Relaxed point defects in ReTe2 (P-1)

Each is one defect in a periodic cell, named by the atoms that it adds and removes. Nearby atoms may have rearranged, and its site needn't be the most stable one. Unless it was free, the lattice is the bulk crystal's, which may come from another functional.

One interstitial W atom (Re16Te32W, charge +4), loosely relaxed in r2SCAN+rVV10:
49
Lattice="1.7903 -7.8816 -7.273 -8.8251 -1.6169 -7.0138 8.7446 4.6643 -7.0186" pbc="T T T"
Te 0.875 -5.869 -16.403
Te -2.675 -5.647 -16.104
Te 0.742 0.55 -15.928
Te 6.171 -2.815 -15.691
Te -0.833 -2.871 -15.641
Te 2.544 -2.622 -15.504
Re -2.984 -7.528 -14.38
Re -5.965 -7.65 -14.28
Re 2.376 -5.179 -14.334
Re -0.612 -5.479 -14.213
Re 2.825 1.009 -14.19
Re -2.417 -1.382 -14.127
Re 4.593 -1.344 -14.137
Re 0.577 -1.237 -14.076
Te -2.578 -3.927 -12.974
Te 4.441 -3.92 -12.977
Te 0.822 -3.701 -12.757
Te 7.796 -3.683 -12.805
Te 0.841 2.39 -12.841
Te -4.418 -6.859 -12.27
Te 2.638 -0.827 -12.34
Te -0.986 -0.553 -12.055
Te 6.062 -0.515 -12.09
Te -0.812 -6.249 -11.345
Te 2.693 -4.367 -9.32
Te -4.358 -4.367 -9.182
Te 6.189 1.906 -9.155
Te -0.957 -3.97 -8.907
Te 2.54 2.197 -8.894
Te 1.066 -1.225 -8.735
Te -6.217 -1.266 -8.629
Te 0.768 -7.286 -8.478
Te -2.77 -1.063 -8.542
Te 4.35 -1.009 -8.425
Re 1.16 -3.656 -7.28
Re 4.181 -3.542 -7.272
Re -0.575 0.213 -7.232
Re -1.153 -5.851 -7.11
Re -2.926 -3.484 -7.122
Re 2.402 0.379 -7.051
Re 4.606 2.588 -7.145
Re 7.611 2.732 -7.083
W -2.65 -0.133 -5.903
Te -0.804 -2.252 -5.758
Te 2.605 -2.085 -5.684
Te -4.574 -2.092 -5.469
Te 0.954 -5.464 -5.409
Te 4.442 0.779 -5.296
Te 0.751 0.971 -5.063

One interstitial W atom (Re16Te32W, charge +2), loosely relaxed in r2SCAN+rVV10:
49
Lattice="1.7903 -7.8816 -7.273 -8.8251 -1.6169 -7.0138 8.7446 4.6643 -7.0186" pbc="T T T"
Te 0.915 -5.899 -16.511
Te -2.733 -5.646 -16.191
Te 0.75 0.567 -15.881
Te -0.838 -2.809 -15.774
Te 6.167 -2.811 -15.65
Te 2.531 -2.611 -15.506
Re -3.015 -7.495 -14.42
Re -0.632 -5.486 -14.375
Re 2.38 -5.178 -14.403
Re -5.971 -7.651 -14.249
Re -2.425 -1.413 -14.154
Re 4.582 -1.356 -14.107
Re 0.55 -1.274 -14.093
Re 2.828 1.013 -14.146
Te -2.558 -3.966 -12.999
Te 4.419 -3.935 -12.991
Te 0.768 -3.784 -12.794
Te 7.78 -3.717 -12.755
Te 0.855 2.371 -12.765
Te -4.387 -6.816 -12.28
Te 2.607 -0.852 -12.33
Te -1.004 -0.619 -12.059
Te 6.017 -0.494 -12.043
Te -0.426 -6.347 -11.014
Te 2.643 -4.405 -9.312
Te -4.371 -4.376 -9.154
Te 6.197 1.924 -9.152
Te 2.571 2.201 -8.937
Te -1.004 -3.982 -8.85
Te 1.045 -1.276 -8.756
Te -6.243 -1.278 -8.608
Te -2.787 -1.054 -8.488
Te 4.346 -1.028 -8.495
Te 0.745 -7.303 -8.355
Re 1.134 -3.659 -7.26
Re 4.159 -3.533 -7.313
Re -0.561 0.229 -7.292
Re -2.95 -3.501 -7.089
Re 2.411 0.356 -7.122
Re 4.615 2.578 -7.133
Re 7.601 2.709 -7.051
Re -1.165 -5.857 -7.035
W -2.613 0.243 -5.915
Te -0.842 -2.201 -5.764
Te 2.596 -2.076 -5.699
Te -4.503 -2.001 -5.503
Te 0.964 -5.433 -5.359
Te 4.424 0.723 -5.335
Te 0.784 0.953 -5.137

One interstitial W atom (Re16Te32W), loosely relaxed in r2SCAN+rVV10:
49
Lattice="1.7903 -7.8816 -7.273 -8.8251 -1.6169 -7.0138 8.7446 4.6643 -7.0186" pbc="T T T"
Te 0.88 -5.867 -16.38
Te -2.683 -5.49 -16.193
Te 0.782 0.562 -15.878
Te 6.179 -2.823 -15.704
Te -0.808 -2.861 -15.64
Te 2.534 -2.614 -15.464
Re -3.011 -7.413 -14.576
Re -5.943 -7.65 -14.313
Re 2.357 -5.159 -14.295
Re -0.63 -5.35 -14.246
Re 2.872 0.984 -14.151
Re -2.428 -1.382 -14.104
Re 4.618 -1.372 -14.101
Re 0.579 -1.235 -14.038
Te -2.615 -3.888 -12.941
Te 4.454 -3.931 -12.933
Te 7.818 -3.683 -12.781
Te 0.903 2.402 -12.768
Te 0.776 -3.697 -12.699
Te -4.342 -6.864 -12.365
Te 2.639 -0.844 -12.32
Te 6.13 -0.539 -12.093
Te -0.986 -0.535 -12.034
Te -0.793 -6.386 -11.461
Te 2.682 -4.375 -9.355
Te -4.327 -4.402 -9.144
Te 6.215 1.906 -9.123
Te -0.973 -4.019 -8.934
Te 2.526 2.233 -8.845
Te 1.01 -1.221 -8.704
Te -6.199 -1.288 -8.64
Te -2.8 -1.051 -8.582
Te 0.803 -7.312 -8.531
Te 4.311 -0.953 -8.474
Re 1.154 -3.668 -7.316
Re 4.154 -3.482 -7.328
Re -0.64 0.219 -7.206
Re -1.112 -5.885 -7.12
Re -2.9 -3.491 -7.091
Re 4.619 2.597 -7.123
Re 7.643 2.755 -7.061
Re 2.373 0.379 -7.036
W -2.901 -0.23 -6.002
Te -0.773 -2.218 -5.818
Te 2.576 -2.09 -5.682
Te 1.002 -5.449 -5.43
Te 4.422 0.762 -5.297
Te -4.474 -2.298 -5.229
Te 0.685 0.962 -5.057

One interstitial W atom (Re16Te32W, charge -2), loosely relaxed in r2SCAN+rVV10:
49
Lattice="1.7903 -7.8816 -7.273 -8.8251 -1.6169 -7.0138 8.7446 4.6643 -7.0186" pbc="T T T"
Te 1.086 -6.056 -16.376
Te -0.892 -2.389 -16.183
Te -2.733 -5.654 -16.015
Te 6.173 -2.759 -15.726
Te 2.418 -2.633 -15.454
Re -0.638 -5.761 -14.493
Re 0.519 -0.977 -14.405
Re 2.804 1.072 -14.318
Re -5.92 -7.634 -14.183
Re 2.333 -5.135 -14.161
Re 4.532 -1.363 -14.173
Re -2.925 -7.509 -14.104
Re -4.639 -5.116 -14.12
W -0.459 -3.579 -13.88
Te 4.45 -3.853 -12.915
Te 0.868 2.387 -12.804
Te -2.739 -3.687 -12.661
Te 7.816 -3.644 -12.746
Te 2.458 -0.802 -12.51
Te -0.812 -7.208 -12.361
Te -0.92 -0.541 -12.245
Te -4.486 -6.821 -12.097
Te 5.923 -0.505 -12.117
Te 1.207 -3.809 -11.938
Te -4.342 -4.38 -9.23
Te 2.793 -4.339 -9.162
Te 6.044 2.072 -9.211
Te -8.011 -3.746 -9.067
Te -0.955 -4.011 -8.917
Te 2.475 2.276 -8.74
Te 0.99 -1.237 -8.601
Te 0.782 -7.147 -8.549
Te -6.081 -1.123 -8.546
Te 4.309 -1.016 -8.447
Te -2.739 -0.991 -8.313
Re 6.414 0.316 -7.256
Re 1.146 -3.676 -7.208
Re 7.569 2.885 -7.185
Re -1.173 -5.839 -7.078
Re -2.937 -3.504 -7.136
Re 4.595 2.677 -7.112
Re -0.564 0.126 -6.97
Re 2.394 0.37 -6.977
Te -0.824 -2.332 -5.769
Te -4.574 -2.089 -5.554
Te 2.532 -2.076 -5.593
Te 0.941 -5.51 -5.378
Te 4.494 0.837 -5.303
Te 0.869 1.005 -4.932

One interstitial W atom (Re16Te32W, charge -1, atomic moments summing to 0.9 μB), loosely relaxed in r2SCAN+rVV10:
49
Lattice="1.7903 -7.8816 -7.273 -8.8251 -1.6169 -7.0138 8.7446 4.6643 -7.0186" pbc="T T T"
Te 1.088 -6.038 -16.377
Te -0.895 -2.38 -16.184
Te -2.742 -5.681 -16.044
Te 6.174 -2.754 -15.73
Te 2.422 -2.633 -15.438
Re -0.653 -5.787 -14.499
Re 0.513 -0.998 -14.373
Re 2.809 1.067 -14.302
Re -5.917 -7.626 -14.192
Re 2.331 -5.134 -14.162
Re 4.536 -1.361 -14.17
Re -2.917 -7.504 -14.108
Re -4.632 -5.113 -14.129
W -0.499 -3.603 -13.895
Te 4.451 -3.855 -12.922
Te 7.818 -3.637 -12.751
Te 0.871 2.401 -12.806
Te -2.757 -3.675 -12.65
Te 2.469 -0.799 -12.494
Te -0.804 -7.233 -12.364
Te -0.925 -0.513 -12.22
Te -4.482 -6.82 -12.104
Te 5.932 -0.503 -12.118
Te 1.165 -3.847 -11.944
Te -4.348 -4.378 -9.225
Te 2.793 -4.326 -9.175
Te 6.057 2.077 -9.203
Te -8.002 -3.771 -9.038
Te -0.954 -4.011 -8.924
Te 2.483 2.276 -8.747
Te 0.788 -7.15 -8.553
Te 0.991 -1.232 -8.605
Te -6.08 -1.127 -8.543
Te 4.309 -1.009 -8.447
Te -2.74 -0.996 -8.323
Re 1.152 -3.669 -7.216
Re 6.415 0.326 -7.237
Re 7.577 2.885 -7.172
Re -1.167 -5.838 -7.084
Re -2.932 -3.505 -7.138
Re 4.597 2.679 -7.112
Re -0.574 0.134 -6.972
Re 2.391 0.377 -6.978
Te -0.817 -2.334 -5.777
Te -4.561 -2.09 -5.551
Te 2.535 -2.071 -5.602
Te 0.945 -5.499 -5.384
Te 4.487 0.849 -5.303
Te 0.868 1.002 -4.932

One interstitial W atom (Re16Te32W, charge +1, atomic moments summing to 0.9 μB), loosely relaxed in r2SCAN+rVV10:
49
Lattice="1.7903 -7.8816 -7.273 -8.8251 -1.6169 -7.0138 8.7446 4.6643 -7.0186" pbc="T T T"
Te 0.878 -5.862 -16.418
Te -2.688 -5.629 -16.099
Te 0.747 0.567 -15.91
Te -0.832 -2.861 -15.675
Te 6.174 -2.828 -15.704
Te 2.524 -2.611 -15.508
Re -3.011 -7.514 -14.398
Re -5.969 -7.658 -14.263
Re -0.616 -5.413 -14.254
Re 2.371 -5.162 -14.344
Re 2.835 1.008 -14.194
Re -2.423 -1.399 -14.111
Re 4.595 -1.363 -14.141
Re 0.564 -1.242 -14.077
Te 4.442 -3.922 -12.969
Te -2.588 -3.922 -12.929
Te 7.795 -3.691 -12.781
Te 0.865 2.38 -12.775
Te 0.807 -3.698 -12.741
Te 2.631 -0.824 -12.351
Te -4.403 -6.839 -12.273
Te 6.053 -0.524 -12.098
Te -0.984 -0.55 -12.05
Te -0.653 -6.304 -11.325
Te 2.683 -4.396 -9.315
Te -4.349 -4.375 -9.183
Te 6.193 1.886 -9.14
Te -0.975 -3.989 -8.905
Te 2.546 2.21 -8.89
Te 1.052 -1.243 -8.737
Te -6.227 -1.263 -8.627
Te 0.772 -7.299 -8.498
Te -2.786 -1.044 -8.533
Te 4.34 -1.008 -8.467
Re 1.149 -3.659 -7.29
Re 4.161 -3.527 -7.281
Re -0.58 0.228 -7.255
Re -1.149 -5.873 -7.105
Re -2.923 -3.506 -7.119
Re 2.401 0.371 -7.066
Re 4.612 2.585 -7.137
Re 7.615 2.739 -7.075
W -2.654 -0.083 -5.909
Te -0.824 -2.252 -5.76
Te 2.581 -2.077 -5.681
Te 0.955 -5.454 -5.41
Te -4.522 -2.087 -5.444
Te 4.429 0.757 -5.304
Te 0.743 0.966 -5.089

One interstitial W atom (Re16Te32W, charge +3, atomic moments summing to 0.8 μB), loosely relaxed in r2SCAN+rVV10:
49
Lattice="1.7903 -7.8816 -7.273 -8.8251 -1.6169 -7.0138 8.7446 4.6643 -7.0186" pbc="T T T"
Te 0.936 -5.898 -16.532
Te -2.737 -5.634 -16.21
Te 0.751 0.566 -15.889
Te -0.844 -2.808 -15.776
Te 6.181 -2.812 -15.638
Te 2.531 -2.605 -15.5
Re -3.009 -7.484 -14.434
Re -0.629 -5.482 -14.406
Re 2.382 -5.176 -14.411
Re -5.961 -7.649 -14.251
Re 2.834 1.018 -14.159
Re -2.434 -1.42 -14.145
Re 0.548 -1.275 -14.098
Re 4.584 -1.346 -14.121
Te -2.548 -3.982 -13.011
Te 4.417 -3.928 -13.017
Te 0.755 -3.789 -12.803
Te 0.863 2.372 -12.775
Te 7.787 -3.721 -12.745
Te -4.383 -6.815 -12.283
Te 2.609 -0.845 -12.342
Te -0.999 -0.624 -12.06
Te 6.011 -0.493 -12.046
Te -0.509 -6.409 -10.956
Te 2.645 -4.402 -9.311
Te -4.364 -4.366 -9.164
Te 6.192 1.913 -9.143
Te 2.587 2.173 -8.92
Te -0.996 -3.979 -8.847
Te 1.062 -1.281 -8.739
Te -6.24 -1.266 -8.624
Te -2.781 -1.053 -8.499
Te 4.338 -1.027 -8.486
Te 0.754 -7.303 -8.328
Re 1.138 -3.663 -7.255
Re 4.161 -3.53 -7.314
Re -0.563 0.227 -7.308
Re -2.944 -3.496 -7.09
Re 2.399 0.357 -7.08
Re 4.624 2.571 -7.118
Re 7.604 2.703 -7.051
Re -1.158 -5.853 -7.027
W -2.612 0.258 -5.936
Te -0.842 -2.199 -5.768
Te 2.603 -2.088 -5.685
Te -4.504 -1.992 -5.518
Te 0.971 -5.437 -5.355
Te 4.426 0.729 -5.307
Te 0.72 0.99 -5.127

One interstitial W atom (Re16Te32W, charge +2), relaxed in HSE06:
49
Lattice="1.7903 -7.8816 -7.273 -8.8251 -1.6169 -7.0138 8.7446 4.6643 -7.0186" pbc="T T T"
Te 0.908 -5.894 -16.465
Te -2.726 -5.637 -16.143
Te 0.746 0.559 -15.854
Te -0.836 -2.826 -15.73
Te 6.172 -2.814 -15.639
Te 2.522 -2.609 -15.481
Re -3.012 -7.497 -14.413
Re 2.377 -5.171 -14.397
Re -5.975 -7.656 -14.26
Re -0.631 -5.482 -14.345
Re -2.428 -1.416 -14.151
Re 4.583 -1.367 -14.112
Re 0.547 -1.273 -14.085
Re 2.823 0.998 -14.142
Te -2.56 -3.968 -13.014
Te 4.426 -3.939 -13.018
Te 0.776 -3.775 -12.805
Te 7.778 -3.71 -12.788
Te 0.854 2.374 -12.798
Te 2.612 -0.867 -12.358
Te -4.406 -6.811 -12.318
Te -1.016 -0.604 -12.091
Te 6.01 -0.489 -12.083
Te -0.388 -6.348 -10.999
Te 2.65 -4.408 -9.285
Te -4.373 -4.385 -9.12
Te 6.201 1.907 -9.124
Te 2.565 2.216 -8.907
Te -1.006 -3.99 -8.836
Te 1.047 -1.278 -8.726
Te -6.232 -1.292 -8.565
Te -2.788 -1.05 -8.45
Te 4.349 -1.027 -8.475
Te 0.731 -7.296 -8.349
Re 1.133 -3.66 -7.267
Re 4.156 -3.529 -7.315
Re -0.564 0.224 -7.28
Re -2.949 -3.497 -7.096
Re 2.414 0.363 -7.132
Re 4.618 2.581 -7.14
Re 7.601 2.718 -7.062
Re -1.169 -5.857 -7.048
W -2.611 0.259 -5.907
Te -0.831 -2.209 -5.807
Te 2.592 -2.064 -5.74
Te -4.515 -2.008 -5.54
Te 0.964 -5.444 -5.406
Te 4.427 0.726 -5.37
Te 0.789 0.968 -5.171

One interstitial W atom (Re16Te32W, charge +1, atomic moments summing to 0.9 μB), loosely relaxed in HSE06:
49
Lattice="1.7903 -7.8816 -7.273 -8.8251 -1.6169 -7.0138 8.7446 4.6643 -7.0186" pbc="T T T"
Te 0.874 -5.87 -16.369
Te -2.685 -5.633 -16.053
Te 0.741 0.574 -15.885
Te 6.184 -2.824 -15.686
Te -0.824 -2.882 -15.629
Te 2.524 -2.609 -15.482
Re -3.01 -7.521 -14.387
Re -5.97 -7.664 -14.266
Re 2.368 -5.155 -14.334
Re -0.617 -5.396 -14.224
Re 2.832 0.997 -14.193
Re -2.421 -1.403 -14.116
Re 4.6 -1.366 -14.141
Re 0.569 -1.236 -14.079
Te 4.451 -3.919 -12.997
Te -2.593 -3.921 -12.944
Te 0.811 -3.681 -12.757
Te 7.798 -3.68 -12.815
Te 0.864 2.377 -12.803
Te 2.637 -0.834 -12.379
Te -4.412 -6.832 -12.305
Te -0.99 -0.54 -12.089
Te 6.053 -0.506 -12.132
Te -0.657 -6.296 -11.357
Te 2.688 -4.406 -9.284
Te -4.343 -4.383 -9.148
Te 6.197 1.879 -9.117
Te -0.978 -3.998 -8.893
Te 2.538 2.224 -8.856
Te 1.051 -1.247 -8.704
Te -6.221 -1.274 -8.59
Te 0.766 -7.289 -8.496
Te -2.792 -1.04 -8.511
Te 4.338 -1.006 -8.444
Re 1.15 -3.661 -7.294
Re 4.159 -3.525 -7.282
Re -0.587 0.218 -7.241
Re -1.147 -5.866 -7.111
Re -2.923 -3.49 -7.122
Re 2.399 0.375 -7.07
Re 4.618 2.59 -7.142
Re 7.614 2.749 -7.086
W -2.66 -0.11 -5.905
Te -0.803 -2.263 -5.795
Te 2.583 -2.069 -5.718
Te -4.549 -2.107 -5.471
Te 0.96 -5.458 -5.444
Te 4.436 0.757 -5.341
Te 0.733 0.969 -5.12

One interstitial W atom (Re16Te32W), relaxed in HSE06:
49
Lattice="1.7903 -7.8816 -7.273 -8.8251 -1.6169 -7.0138 8.7446 4.6643 -7.0186" pbc="T T T"
Te 0.871 -5.87 -16.335
Te -2.681 -5.503 -16.136
Te 0.776 0.566 -15.851
Te 6.184 -2.827 -15.683
Te -0.801 -2.878 -15.596
Te 2.531 -2.61 -15.437
Re -3.01 -7.425 -14.548
Re -5.944 -7.655 -14.317
Re 2.356 -5.152 -14.293
Re -0.627 -5.344 -14.218
Re 2.866 0.98 -14.157
Re -2.424 -1.388 -14.106
Re 4.62 -1.375 -14.105
Re 0.583 -1.23 -14.036
Te -2.618 -3.893 -12.959
Te 4.461 -3.931 -12.961
Te 7.816 -3.673 -12.816
Te 0.905 2.402 -12.8
Te 0.782 -3.685 -12.716
Te -4.359 -6.845 -12.394
Te 2.648 -0.841 -12.348
Te -0.994 -0.524 -12.069
Te 6.124 -0.527 -12.127
Te -0.794 -6.378 -11.478
Te 2.688 -4.385 -9.33
Te -4.322 -4.403 -9.113
Te 6.214 1.895 -9.1
Te -0.975 -4.023 -8.919
Te 2.52 2.24 -8.817
Te 1.012 -1.224 -8.678
Te -6.19 -1.296 -8.604
Te -2.806 -1.055 -8.558
Te 0.795 -7.303 -8.52
Te 4.309 -0.951 -8.448
Re 1.157 -3.669 -7.324
Re 4.148 -3.482 -7.331
Re -0.639 0.211 -7.203
Re -1.116 -5.88 -7.127
Re -2.898 -3.485 -7.097
Re 4.623 2.595 -7.127
Re 7.641 2.761 -7.07
Re 2.37 0.386 -7.039
W -2.892 -0.242 -5.992
Te -0.759 -2.235 -5.85
Te 2.573 -2.079 -5.723
Te 1.002 -5.452 -5.472
Te -4.474 -2.304 -5.259
Te 4.428 0.758 -5.332
Te 0.673 0.971 -5.088

One interstitial W atom (Re16Te32W, charge -1, atomic moments summing to 0.9 μB), relaxed in HSE06:
49
Lattice="1.7903 -7.8816 -7.273 -8.8251 -1.6169 -7.0138 8.7446 4.6643 -7.0186" pbc="T T T"
Te 1.115 -6.068 -16.332
Te -0.878 -2.339 -16.17
Te -2.76 -5.7 -16.008
Te 6.17 -2.758 -15.699
Te 2.417 -2.634 -15.4
Re -0.649 -5.792 -14.505
Re 0.513 -0.984 -14.369
Re 2.812 1.069 -14.303
Re -5.923 -7.629 -14.192
Re 2.346 -5.138 -14.155
Re 4.535 -1.365 -14.16
Re -2.92 -7.506 -14.1
Re -4.647 -5.107 -14.137
W -0.488 -3.621 -13.918
Te 4.457 -3.858 -12.945
Te 7.814 -3.625 -12.79
Te 0.87 2.399 -12.835
Te -2.764 -3.663 -12.702
Te 2.469 -0.797 -12.522
Te -0.793 -7.25 -12.403
Te -0.934 -0.492 -12.253
Te -4.498 -6.806 -12.138
Te 5.934 -0.492 -12.141
Te 1.18 -3.861 -11.959
Te -4.338 -4.39 -9.191
Te 2.784 -4.335 -9.154
Te 6.066 2.076 -9.18
Te -8.007 -3.762 -9.009
Te -0.957 -4.007 -8.894
Te 2.483 2.28 -8.717
Te 0.994 -1.246 -8.569
Te 0.78 -7.141 -8.53
Te -6.083 -1.127 -8.513
Te 4.305 -1.007 -8.424
Te -2.746 -0.992 -8.282
Re 1.152 -3.676 -7.213
Re 6.415 0.33 -7.239
Re 7.575 2.893 -7.178
Re -1.173 -5.832 -7.084
Re -2.932 -3.502 -7.136
Re 4.6 2.678 -7.115
Re -0.57 0.122 -6.963
Re 2.395 0.377 -6.979
Te -0.811 -2.345 -5.799
Te -4.563 -2.089 -5.576
Te 2.529 -2.063 -5.63
Te 0.94 -5.501 -5.411
Te 4.49 0.845 -5.339
Te 0.869 1.005 -4.955

One interstitial W atom (Re16Te32W, charge -2), loosely relaxed in HSE06:
49
Lattice="1.7903 -7.8816 -7.273 -8.8251 -1.6169 -7.0138 8.7446 4.6643 -7.0186" pbc="T T T"
Te 1.119 -6.088 -16.333
Te -0.887 -2.339 -16.17
Te -2.746 -5.67 -15.985
Te 6.168 -2.763 -15.694
Te 2.407 -2.637 -15.42
Re -0.633 -5.775 -14.505
Re 0.512 -0.959 -14.397
Re 2.808 1.076 -14.319
Re -5.927 -7.634 -14.181
Re 2.35 -5.143 -14.155
Re 4.527 -1.368 -14.164
Re -2.928 -7.51 -14.101
Re -4.647 -5.107 -14.127
W -0.44 -3.606 -13.916
Te 4.452 -3.859 -12.937
Te 7.812 -3.632 -12.783
Te 0.868 2.386 -12.834
Te -2.731 -3.676 -12.709
Te 2.451 -0.803 -12.54
Te -0.803 -7.226 -12.398
Te -0.936 -0.515 -12.272
Te -4.496 -6.808 -12.132
Te 5.921 -0.495 -12.141
Te 1.221 -3.819 -11.95
Te -4.334 -4.391 -9.196
Te 6.056 2.077 -9.185
Te 2.786 -4.344 -9.14
Te -8.015 -3.736 -9.036
Te -0.957 -4.009 -8.887
Te 2.477 2.279 -8.709
Te 0.994 -1.254 -8.567
Te 0.775 -7.138 -8.527
Te -6.088 -1.122 -8.515
Te 4.305 -1.012 -8.423
Te -2.746 -0.989 -8.274
Re 6.408 0.329 -7.252
Re 1.147 -3.682 -7.204
Re 7.567 2.896 -7.186
Re -1.179 -5.834 -7.078
Re -2.936 -3.503 -7.134
Re 4.596 2.676 -7.112
Re -0.559 0.108 -6.96
Re 2.398 0.368 -6.977
Te -0.817 -2.346 -5.79
Te -4.575 -2.087 -5.581
Te 2.529 -2.069 -5.623
Te 0.935 -5.51 -5.402
Te 4.496 0.833 -5.34
Te 0.867 1.004 -4.953

One interstitial W atom (Re16Te32W, charge +3, atomic moments summing to 0.7 μB), loosely relaxed in HSE06:
49
Lattice="1.7903 -7.8816 -7.273 -8.8251 -1.6169 -7.0138 8.7446 4.6643 -7.0186" pbc="T T T"
Te 0.931 -5.894 -16.494
Te -2.734 -5.629 -16.164
Te 0.747 0.56 -15.859
Te -0.841 -2.824 -15.735
Te 6.188 -2.816 -15.628
Te 2.52 -2.602 -15.47
Re -3.002 -7.484 -14.422
Re -0.626 -5.476 -14.386
Re 2.378 -5.169 -14.409
Re -5.964 -7.655 -14.26
Re 2.83 1.004 -14.157
Re -2.428 -1.423 -14.14
Re 4.587 -1.355 -14.133
Re 0.545 -1.274 -14.089
Te 4.427 -3.929 -13.062
Te -2.544 -3.987 -13.03
Te 0.761 -3.786 -12.815
Te 7.784 -3.715 -12.778
Te 0.863 2.373 -12.809
Te 2.616 -0.857 -12.372
Te -4.399 -6.81 -12.318
Te -1.008 -0.608 -12.088
Te 6.002 -0.49 -12.087
Te -0.496 -6.413 -10.925
Te 2.652 -4.404 -9.282
Te -4.365 -4.367 -9.134
Te 6.201 1.893 -9.116
Te 2.58 2.175 -8.892
Te -0.997 -3.987 -8.834
Te 1.063 -1.283 -8.702
Te -6.225 -1.278 -8.577
Te -2.782 -1.048 -8.46
Te 4.337 -1.022 -8.452
Te 0.742 -7.295 -8.318
Re 1.137 -3.667 -7.261
Re 4.159 -3.529 -7.313
Re -0.568 0.229 -7.3
Re -2.944 -3.492 -7.098
Re 2.392 0.361 -7.08
Re 4.629 2.569 -7.127
Re 7.603 2.713 -7.059
Re -1.162 -5.854 -7.041
W -2.605 0.283 -5.929
Te -0.833 -2.207 -5.816
Te 2.596 -2.079 -5.726
Te -4.515 -1.997 -5.557
Te 0.973 -5.448 -5.399
Te 4.432 0.727 -5.348
Te 0.718 1.01 -5.155
